Li2MgGeSe2S2 (C2)

Li2MgGeSe2S2 was derived from Li2MgGeS4 (I-4; itself a constructed crystal) by replacing 50% of the S by Se in an ordered pattern.

How was it computed?
Our DFT code relaxed the cell in r2SCAN, with our DFT code's soft PAW datasets, plane waves to 500 eV, Gaussian smearing of 0.02 eV. A copy was also relaxed with the hybrid HSE06 (VASP) and PBEsol (our DFT code).

Computing times, on virtual CPUs of a shared AMD EPYC server
Method | k-points | One run
r2SCAN (our DFT code) | 6×6×6 | 1.8 min on 1 CPU
PBEsol (our DFT code) | 6×6×6 | 68 s on 1 CPU
r2SCAN+SOC (our DFT code) | 6×6×6 | 2.7 min on 2 CPUs
B3PW91 (VASP) | 3×3×3 | not given
HSE06 (VASP) | 3×3×3 | not given
One run is the wall time to compute the 8-atom cell from scratch, at fixed geometry with those k-points, plus any analysis of its bands, orbitals and charges, which differs between methods. Semilocal runs correct the energies, forces and stresses of B3PW91 (VASP) and HSE06 (VASP) for a coarse k-mesh, and a single run's time leaves them out.

The formation energy's elemental references include the S8 molecule. The HSE06 k-mesh is coarse, which can put its gap about 0.05 eV off.

What does the calculation predict?
Band gap (eV): r2SCAN gives 2.82, HSE06 gives 3.50, PBEsol gives 2.32
Formation energy (eV/atom): r2SCAN gives −1.134, HSE06 gives −1.085, PBEsol gives −0.967
Volume per atom (Å³): r2SCAN gives 22.60, HSE06 gives 22.56, PBEsol gives 22.26
Mean static permittivity: r2SCAN gives 7.0, PBEsol gives 7.6
Bulk modulus (GPa): PBEsol gives 37
Harmonic-mean hole mass (m_e): PBEsol gives 0.67

In r2SCAN the gap is indirect; the valence edge is mainly Se p and S p; the conduction edge is mainly Se p and Ge s.

What is known of its stability?
At 0 K, r2SCAN finds no imaginary vibration at the zone centre. Its r2SCAN energy of mixing from Li2MgGeS4 and Li2MgGeSe4 in the I-4 structure is +5 meV/atom.

Where are the atoms?
data_Li2MgGeSe2S2
_symmetry_space_group_name_H-M 'C2'
_symmetry_Int_Tables_number 5
_cell_length_a 8.17
_cell_length_b 10.802
_cell_length_c 5.744
_cell_angle_alpha 90
_cell_angle_beta 134.5
_cell_angle_gamma 90
loop_
_atom_site_label
_atom_site_fract_x
_atom_site_fract_y
_atom_site_fract_z
Li1 0 0.0121 0
Li2 0 0.2375 0.5
Mg1 0 0.5056 0
Se1 0.2689 0.3701 0.0261
S1 0.2751 0.1287 0.4996
Ge1 0 0.747 0.5